Relaxed structures from a DFT study of interstitial C at the ⟨100⟩ edge dislocation in Mo (Im-3m)

They can include metastable forms and reference structures, such as a clean host or a free molecule. Learned potentials proposed many of the starting structures, and made any amorphous part.

The defect in the dipole's cell (CMo588), relaxed in PBEsol with the first 386 atoms held:
589
Lattice="33.1361 0 0 0.0801 30.9729 2.2131 0 0 8.8525" pbc="T T T"
Mo 2.434 0.115 2.214
Mo 5.752 0.269 2.214
Mo 12.323 0.321 2.215
Mo 9.05 0.395 2.215
Mo 0.67 2.172 2.214
Mo 3.99 2.324 2.214
Mo 14.122 2.3 2.215
Mo 7.349 2.524 2.214
Mo 10.694 2.629 2.215
Mo 28.83 4.128 2.214
Mo 15.973 4.303 2.215
Mo 32.056 4.253 2.214
Mo 2.166 4.386 2.214
Mo 5.458 4.538 2.214
Mo 12.685 4.525 2.216
Mo 8.857 4.796 2.215
Mo 24.039 6.228 2.215
Mo 20.884 6.273 2.215
Mo 27.196 6.273 2.215
Mo 17.724 6.394 2.215
Mo 30.359 6.372 2.214
Mo 0.39 6.494 2.215
Mo 3.573 6.622 2.215
Mo 11.289 6.626 2.218
Mo 14.548 6.554 2.215
Mo 6.757 6.777 2.215
Mo 19.416 8.543 2.215
Mo 22.511 8.459 2.215
Mo 25.614 8.457 2.215
Mo 28.721 8.528 2.214
Mo 31.82 8.642 2.214
Mo 16.344 8.687 2.215
Mo 1.76 8.773 2.214
Mo 13.34 8.846 2.216
Mo 4.787 8.926 2.214
Mo 7.712 9.121 2.216
Mo 10.466 9.086 2.216
Mo 21.018 10.728 2.215
Mo 24.078 10.677 2.214
Mo 27.144 10.715 2.214
Mo 30.202 10.817 2.214
Mo 17.98 10.856 2.215
Mo 0.104 10.951 2.214
Mo 14.979 11.032 2.215
Mo 3.113 11.105 2.214
Mo 12.019 11.245 2.215
Mo 6.087 11.284 2.215
Mo 9.059 11.44 2.216
Mo 22.566 12.93 2.214
Mo 25.606 12.921 2.214
Mo 19.54 13.039 2.215
Mo 28.644 13.005 2.214
Mo 31.664 13.139 2.214
Mo 16.539 13.212 2.215
Mo 1.531 13.295 2.214
Mo 13.554 13.409 2.215
Mo 4.524 13.46 2.214
Mo 7.526 13.598 2.215
Mo 10.556 13.59 2.215
Mo 24.084 15.144 2.214
Mo 21.055 15.217 2.214
Mo 27.115 15.193 2.214
Mo 30.127 15.33 2.214
Mo 18.055 15.391 2.215
Mo 33.128 15.487 2.214
Mo 2.993 15.645 2.214
Mo 15.066 15.583 2.214
Mo 6.005 15.781 2.215
Mo 9.036 15.83 2.215
Mo 12.066 15.757 2.214
Mo 31.589 17.68 2.214
Mo 1.456 17.835 2.215
Mo 13.58 17.935 2.214
Mo 4.477 17.969 2.215
Mo 10.555 18.044 2.214
Mo 7.514 18.054 2.215
Mo 33.016 20.023 2.215
Mo 2.918 20.157 2.215
Mo 12.102 20.246 2.214
Mo 5.977 20.26 2.215
Mo 9.043 20.297 2.214
Mo 1.3 22.333 2.214
Mo 4.4 22.446 2.214
Mo 7.506 22.517 2.214
Mo 10.61 22.515 2.213
Mo 2.761 24.602 2.214
Mo 5.925 24.702 2.214
Mo 9.081 24.747 2.214
Mo 1.064 26.721 2.214
Mo 4.29 26.847 2.214
Mo 7.504 26.938 2.214
Mo 10.705 26.945 2.214
Mo 2.599 28.945 2.214
Mo 5.874 29.08 2.214
Mo 9.124 29.161 2.214
Mo 0.778 0.038 4.427
Mo 4.091 0.192 4.427
Mo 7.407 0.346 4.428
Mo 10.68 0.395 4.428
Mo 32.161 2.1 4.427
Mo 2.322 2.247 4.427
Mo 5.661 2.414 4.427
Mo 12.339 2.514 4.428
Mo 9 2.595 4.428
Mo 30.44 4.188 4.428
Mo 0.538 4.319 4.428
Mo 14.342 4.405 4.428
Mo 3.791 4.456 4.427
Mo 7.144 4.661 4.428
Mo 10.455 4.899 4.429
Mo 22.459 6.238 4.428
Mo 25.615 6.241 4.428
Mo 19.301 6.326 4.428
Mo 28.774 6.317 4.427
Mo 31.938 6.432 4.428
Mo 16.128 6.475 4.428
Mo 1.97 6.557 4.427
Mo 12.932 6.615 4.43
Mo 5.148 6.69 4.428
Mo 8.415 6.878 4.427
Mo 24.06 8.447 4.428
Mo 20.96 8.493 4.428
Mo 27.167 8.486 4.428
Mo 17.872 8.609 4.428
Mo 30.271 8.582 4.427
Mo 0.225 8.705 4.427
Mo 3.281 8.844 4.428
Mo 14.824 8.769 4.429
Mo 11.86 8.926 4.429
Mo 6.259 9.002 4.428
Mo 9.098 9.301 4.43
Mo 22.546 10.692 4.428
Mo 25.611 10.685 4.427
Mo 19.496 10.786 4.428
Mo 28.675 10.76 4.427
Mo 16.474 10.94 4.428
Mo 31.725 10.88 4.427
Mo 1.613 11.026 4.427
Mo 13.495 11.123 4.428
Mo 4.602 11.191 4.428
Mo 7.555 11.398 4.428
Mo 10.557 11.389 4.429
Mo 24.086 12.912 4.427
Mo 21.05 12.973 4.428
Mo 27.127 12.953 4.427
Mo 18.036 13.118 4.428
Mo 30.156 13.068 4.427
Mo 0.031 13.216 4.427
Mo 15.046 13.31 4.428
Mo 3.028 13.378 4.427
Mo 6.022 13.54 4.428
Mo 12.062 13.508 4.428
Mo 9.043 13.622 4.428
Mo 22.567 15.163 4.427
Mo 25.603 15.153 4.427
Mo 19.554 15.298 4.428
Mo 28.623 15.259 4.427
Mo 31.628 15.407 4.428
Mo 16.56 15.487 4.427
Mo 1.492 15.567 4.427
Mo 4.498 15.715 4.428
Mo 13.567 15.676 4.427
Mo 7.518 15.821 4.428
Mo 10.553 15.811 4.428
Mo 30.093 17.596 4.428
Mo 33.089 17.759 4.428
Mo 2.965 17.906 4.428
Mo 15.084 17.856 4.427
Mo 5.994 18.022 4.428
Mo 12.071 18.002 4.427
Mo 9.035 18.062 4.428
Mo 31.508 19.949 4.428
Mo 1.396 20.094 4.428
Mo 4.446 20.214 4.428
Mo 7.51 20.289 4.427
Mo 10.575 20.283 4.427
Mo 32.895 22.269 4.428
Mo 2.85 22.392 4.428
Mo 5.954 22.488 4.427
Mo 9.06 22.527 4.427
Mo 12.161 22.481 4.427
Mo 1.182 24.542 4.427
Mo 4.346 24.657 4.427
Mo 7.506 24.734 4.427
Mo 10.661 24.736 4.427
Mo 2.68 26.786 4.427
Mo 5.898 26.898 4.427
Mo 9.107 26.956 4.427
Mo 0.96 28.874 4.427
Mo 4.24 29.016 4.427
Mo 7.503 29.132 4.427
Mo 10.745 29.151 4.428
Mo 32.342 30.936 4.427
Mo 2.434 0.115 6.641
Mo 5.753 0.269 6.64
Mo 12.323 0.321 6.641
Mo 9.05 0.395 6.641
Mo 0.67 2.172 6.641
Mo 3.99 2.324 6.64
Mo 14.122 2.3 6.641
Mo 7.349 2.524 6.641
Mo 10.694 2.629 6.641
Mo 28.83 4.128 6.641
Mo 15.973 4.303 6.641
Mo 32.056 4.253 6.641
Mo 2.166 4.386 6.641
Mo 5.458 4.538 6.64
Mo 12.685 4.525 6.642
Mo 8.857 4.797 6.641
Mo 24.039 6.228 6.641
Mo 20.884 6.273 6.641
Mo 27.196 6.273 6.641
Mo 17.724 6.394 6.641
Mo 30.359 6.372 6.64
Mo 0.39 6.494 6.641
Mo 3.573 6.622 6.641
Mo 11.289 6.626 6.643
Mo 14.548 6.554 6.642
Mo 6.757 6.777 6.641
Mo 19.416 8.543 6.641
Mo 22.511 8.459 6.641
Mo 25.614 8.457 6.641
Mo 28.721 8.528 6.641
Mo 31.82 8.642 6.64
Mo 16.344 8.687 6.642
Mo 1.76 8.773 6.64
Mo 13.34 8.846 6.643
Mo 4.787 8.926 6.641
Mo 7.712 9.121 6.642
Mo 10.466 9.086 6.643
Mo 21.018 10.728 6.641
Mo 24.078 10.677 6.641
Mo 27.144 10.715 6.64
Mo 30.202 10.817 6.64
Mo 17.98 10.856 6.641
Mo 0.104 10.951 6.64
Mo 14.979 11.032 6.641
Mo 3.113 11.105 6.64
Mo 12.019 11.245 6.641
Mo 6.087 11.284 6.641
Mo 9.059 11.44 6.642
Mo 22.566 12.93 6.641
Mo 25.606 12.921 6.64
Mo 19.54 13.039 6.641
Mo 28.644 13.005 6.64
Mo 31.664 13.139 6.64
Mo 16.539 13.212 6.641
Mo 1.531 13.295 6.64
Mo 13.554 13.409 6.641
Mo 4.524 13.46 6.64
Mo 7.526 13.598 6.641
Mo 10.556 13.59 6.641
Mo 24.084 15.144 6.64
Mo 21.055 15.217 6.64
Mo 27.115 15.193 6.64
Mo 30.127 15.33 6.64
Mo 18.055 15.391 6.641
Mo 33.128 15.487 6.64
Mo 2.993 15.645 6.641
Mo 15.066 15.583 6.64
Mo 6.005 15.781 6.641
Mo 9.036 15.83 6.641
Mo 12.066 15.757 6.641
Mo 31.589 17.68 6.641
Mo 1.456 17.835 6.641
Mo 13.58 17.935 6.64
Mo 4.477 17.969 6.641
Mo 10.555 18.044 6.64
Mo 7.514 18.054 6.641
Mo 33.016 20.023 6.641
Mo 2.918 20.157 6.641
Mo 12.102 20.246 6.64
Mo 5.977 20.26 6.641
Mo 9.043 20.297 6.64
Mo 1.3 22.333 6.641
Mo 4.4 22.446 6.641
Mo 7.506 22.517 6.64
Mo 10.61 22.515 6.64
Mo 2.761 24.602 6.641
Mo 5.925 24.702 6.64
Mo 9.081 24.747 6.64
Mo 1.064 26.721 6.64
Mo 4.29 26.847 6.64
Mo 7.504 26.938 6.64
Mo 10.705 26.945 6.64
Mo 2.599 28.945 6.64
Mo 5.874 29.08 6.64
Mo 9.124 29.161 6.64
Mo 0.778 0.038 8.854
Mo 4.091 0.192 8.854
Mo 7.407 0.346 8.854
Mo 10.68 0.395 8.855
Mo 32.161 2.1 8.854
Mo 2.322 2.247 8.854
Mo 5.661 2.414 8.854
Mo 12.339 2.514 8.855
Mo 9 2.595 8.855
Mo 30.44 4.188 8.854
Mo 0.538 4.319 8.854
Mo 14.341 4.405 8.855
Mo 3.791 4.456 8.854
Mo 7.144 4.661 8.855
Mo 10.456 4.897 8.856
Mo 22.459 6.238 8.855
Mo 25.615 6.241 8.855
Mo 19.301 6.326 8.855
Mo 28.774 6.317 8.854
Mo 31.938 6.432 8.855
Mo 16.128 6.475 8.855
Mo 1.97 6.557 8.854
Mo 12.932 6.615 8.857
Mo 5.148 6.69 8.855
Mo 8.415 6.878 8.854
Mo 24.06 8.447 8.855
Mo 20.96 8.493 8.855
Mo 27.167 8.486 8.854
Mo 17.872 8.609 8.855
Mo 30.271 8.582 8.854
Mo 0.225 8.705 8.854
Mo 3.281 8.844 8.854
Mo 14.824 8.769 8.856
Mo 11.86 8.926 8.856
Mo 6.259 9.002 8.855
Mo 9.098 9.301 8.856
Mo 22.546 10.692 8.854
Mo 25.611 10.685 8.854
Mo 19.496 10.786 8.855
Mo 28.675 10.76 8.854
Mo 16.474 10.94 8.855
Mo 31.725 10.88 8.854
Mo 1.613 11.026 8.854
Mo 13.495 11.123 8.855
Mo 4.602 11.192 8.854
Mo 7.555 11.398 8.854
Mo 10.557 11.389 8.855
Mo 24.086 12.912 8.854
Mo 21.05 12.973 8.854
Mo 27.127 12.953 8.854
Mo 18.036 13.118 8.855
Mo 30.156 13.068 8.854
Mo 0.031 13.216 8.854
Mo 15.046 13.31 8.855
Mo 3.028 13.378 8.854
Mo 6.022 13.54 8.855
Mo 12.062 13.508 8.855
Mo 9.043 13.622 8.855
Mo 22.567 15.163 8.854
Mo 25.603 15.153 8.854
Mo 19.554 15.298 8.854
Mo 28.623 15.259 8.854
Mo 31.628 15.407 8.854
Mo 16.56 15.487 8.854
Mo 1.492 15.567 8.854
Mo 4.498 15.715 8.855
Mo 13.567 15.676 8.854
Mo 7.518 15.821 8.855
Mo 10.553 15.811 8.854
Mo 30.093 17.596 8.855
Mo 33.089 17.759 8.855
Mo 2.965 17.906 8.854
Mo 15.084 17.856 8.854
Mo 5.994 18.022 8.855
Mo 12.071 18.002 8.854
Mo 9.035 18.062 8.854
Mo 31.508 19.949 8.854
Mo 1.396 20.094 8.855
Mo 4.446 20.214 8.854
Mo 7.51 20.289 8.854
Mo 10.575 20.283 8.854
Mo 32.895 22.269 8.854
Mo 2.85 22.392 8.854
Mo 5.954 22.488 8.854
Mo 9.06 22.527 8.854
Mo 12.161 22.481 8.854
Mo 1.182 24.542 8.854
Mo 4.346 24.657 8.854
Mo 7.506 24.734 8.854
Mo 10.661 24.736 8.853
Mo 2.68 26.786 8.854
Mo 5.898 26.898 8.854
Mo 9.107 26.956 8.854
Mo 0.96 28.874 8.854
Mo 4.24 29.016 8.854
Mo 7.503 29.132 8.854
Mo 10.745 29.151 8.854
Mo 32.342 30.936 8.854
Mo 15.671 0.067 2.216
Mo 23.998 1.813 2.216
Mo 20.756 1.879 2.215
Mo 27.246 1.893 2.216
Mo 30.522 2.03 2.215
Mo 17.469 2.068 2.216
Mo 22.418 4.03 2.215
Mo 25.617 4.036 2.215
Mo 19.206 4.137 2.215
Mo 22.566 17.384 2.214
Mo 25.593 17.379 2.214
Mo 28.595 17.513 2.215
Mo 19.565 17.562 2.214
Mo 16.581 17.761 2.214
Mo 24.063 19.54 2.213
Mo 21.098 19.718 2.214
Mo 27.035 19.692 2.214
Mo 18.136 19.934 2.214
Mo 30.008 19.867 2.215
Mo 15.136 20.115 2.214
Mo 22.661 21.869 2.213
Mo 25.413 21.859 2.213
Mo 28.345 22.041 2.215
Mo 19.767 22.109 2.212
Mo 31.365 22.199 2.215
Mo 16.761 22.28 2.213
Mo 13.698 22.428 2.214
Mo 21.677 24.228 2.213
Mo 26.426 24.177 2.214
Mo 29.571 24.346 2.214
Mo 18.521 24.398 2.214
Mo 32.736 24.479 2.214
Mo 15.377 24.578 2.213
Mo 12.23 24.701 2.214
Mo 24.496 26.121 2.215
C 22.42 26.208 2.214
Mo 27.719 26.431 2.215
Mo 20.296 26.465 2.212
Mo 30.968 26.588 2.214
Mo 17.112 26.67 2.214
Mo 13.904 26.843 2.214
Mo 22.409 28.348 2.214
Mo 25.798 28.447 2.214
Mo 18.956 28.704 2.214
Mo 29.146 28.654 2.215
Mo 32.454 28.803 2.214
Mo 15.638 28.915 2.214
Mo 12.362 29.102 2.214
Mo 24.085 30.583 2.214
Mo 20.788 30.675 2.214
Mo 27.379 30.708 2.215
Mo 17.427 30.923 2.214
Mo 30.69 30.861 2.215
Mo 22.518 26.173 4.348
Mo 13.98 0.198 4.428
Mo 22.378 1.823 4.427
Mo 25.616 1.84 4.428
Mo 19.116 1.969 4.427
Mo 28.88 1.96 4.428
Mo 15.8 2.177 4.428
Mo 24.015 4.018 4.428
Mo 20.812 4.071 4.428
Mo 27.222 4.077 4.428
Mo 17.583 4.218 4.428
Mo 24.078 17.354 4.428
Mo 27.097 17.434 4.427
Mo 21.06 17.465 4.426
Mo 18.074 17.66 4.428
Mo 22.569 19.586 4.427
Mo 25.564 19.584 4.427
Mo 19.623 19.843 4.43
Mo 28.52 19.777 4.428
Mo 16.643 20.029 4.427
Mo 13.622 20.187 4.428
Mo 24.029 21.703 4.429
Mo 21.254 22.023 4.423
Mo 26.871 21.965 4.428
Mo 29.846 22.125 4.427
Mo 18.287 22.193 4.429
Mo 15.242 22.362 4.427
Mo 20.161 24.342 4.434
Mo 27.995 24.276 4.43
Mo 31.159 24.415 4.429
Mo 16.979 24.494 4.43
Mo 13.813 24.647 4.428
Mo 29.346 26.517 4.429
Mo 18.751 26.57 4.432
Mo 32.588 26.655 4.428
Mo 15.526 26.76 4.429
Mo 12.306 26.906 4.428
Mo 24.13 28.368 4.433
Mo 20.724 28.495 4.43
Mo 27.474 28.562 4.429
Mo 30.806 28.73 4.428
Mo 17.307 28.805 4.428
Mo 13.999 29.016 4.428
Mo 22.438 30.577 4.422
Mo 25.717 30.626 4.429
Mo 19.13 30.794 4.43
Mo 29.031 30.784 4.429
Mo 24.747 24.127 4.472
Mo 26.04 26.315 4.457
Mo 15.671 0.067 6.639
Mo 23.998 1.813 6.639
Mo 20.756 1.879 6.639
Mo 27.246 1.893 6.639
Mo 30.522 2.03 6.64
Mo 17.469 2.068 6.639
Mo 22.418 4.03 6.641
Mo 25.617 4.036 6.641
Mo 19.206 4.137 6.641
Mo 22.567 17.385 6.64
Mo 25.594 17.378 6.641
Mo 28.596 17.512 6.641
Mo 19.566 17.561 6.64
Mo 16.581 17.761 6.64
Mo 24.064 19.542 6.64
Mo 21.1 19.72 6.64
Mo 27.036 19.686 6.64
Mo 18.138 19.937 6.64
Mo 30.009 19.866 6.641
Mo 15.137 20.114 6.64
Mo 22.653 21.877 6.639
Mo 25.416 21.851 6.64
Mo 28.342 22.043 6.641
Mo 19.778 22.126 6.639
Mo 31.364 22.198 6.641
Mo 16.77 22.283 6.64
Mo 13.702 22.429 6.64
Mo 26.379 24.19 6.64
Mo 21.813 24.311 6.638
Mo 29.564 24.347 6.64
Mo 18.562 24.422 6.639
Mo 32.736 24.479 6.64
Mo 15.386 24.578 6.64
Mo 12.232 24.701 6.64
Mo 24.147 26.162 6.639
Mo 20.457 26.443 6.639
Mo 27.698 26.435 6.64
Mo 30.968 26.588 6.641
Mo 17.138 26.672 6.64
Mo 13.908 26.842 6.64
Mo 22.417 28.353 6.64
Mo 25.758 28.434 6.641
Mo 18.993 28.675 6.64
Mo 29.141 28.653 6.641
Mo 32.453 28.804 6.641
Mo 15.644 28.914 6.64
Mo 12.363 29.102 6.641
Mo 24.071 30.573 6.64
Mo 20.8 30.662 6.64
Mo 27.364 30.701 6.641
Mo 17.443 30.915 6.64
Mo 30.688 30.861 6.641
Mo 24.028 21.703 8.848
Mo 18.287 22.193 8.849
Mo 24.749 24.126 8.81
Mo 20.161 24.343 8.843
Mo 16.979 24.494 8.849
Mo 26.039 26.316 8.824
Mo 18.751 26.57 8.847
Mo 24.13 28.368 8.848
Mo 20.724 28.495 8.848
Mo 13.978 0.198 8.854
Mo 22.379 1.825 8.854
Mo 25.62 1.841 8.854
Mo 19.111 1.969 8.853
Mo 28.881 1.958 8.854
Mo 15.797 2.177 8.854
Mo 24.015 4.018 8.854
Mo 20.813 4.07 8.854
Mo 27.222 4.076 8.854
Mo 17.584 4.217 8.854
Mo 24.078 17.354 8.853
Mo 27.097 17.434 8.854
Mo 21.06 17.465 8.853
Mo 18.074 17.66 8.853
Mo 22.569 19.586 8.852
Mo 25.564 19.584 8.854
Mo 19.623 19.843 8.85
Mo 28.52 19.777 8.853
Mo 16.643 20.029 8.853
Mo 13.622 20.187 8.853
Mo 21.254 22.024 8.855
Mo 26.871 21.965 8.853
Mo 29.846 22.125 8.854
Mo 15.242 22.362 8.853
Mo 27.995 24.276 8.85
Mo 31.159 24.415 8.853
Mo 13.813 24.647 8.852
Mo 22.521 26.173 8.932
Mo 29.346 26.518 8.852
Mo 32.588 26.655 8.853
Mo 15.526 26.761 8.852
Mo 12.306 26.906 8.853
Mo 27.474 28.561 8.854
Mo 30.806 28.73 8.854
Mo 17.307 28.806 8.852
Mo 13.999 29.016 8.853
Mo 22.438 30.578 8.859
Mo 25.718 30.626 8.852
Mo 19.13 30.794 8.85
Mo 29.031 30.784 8.852
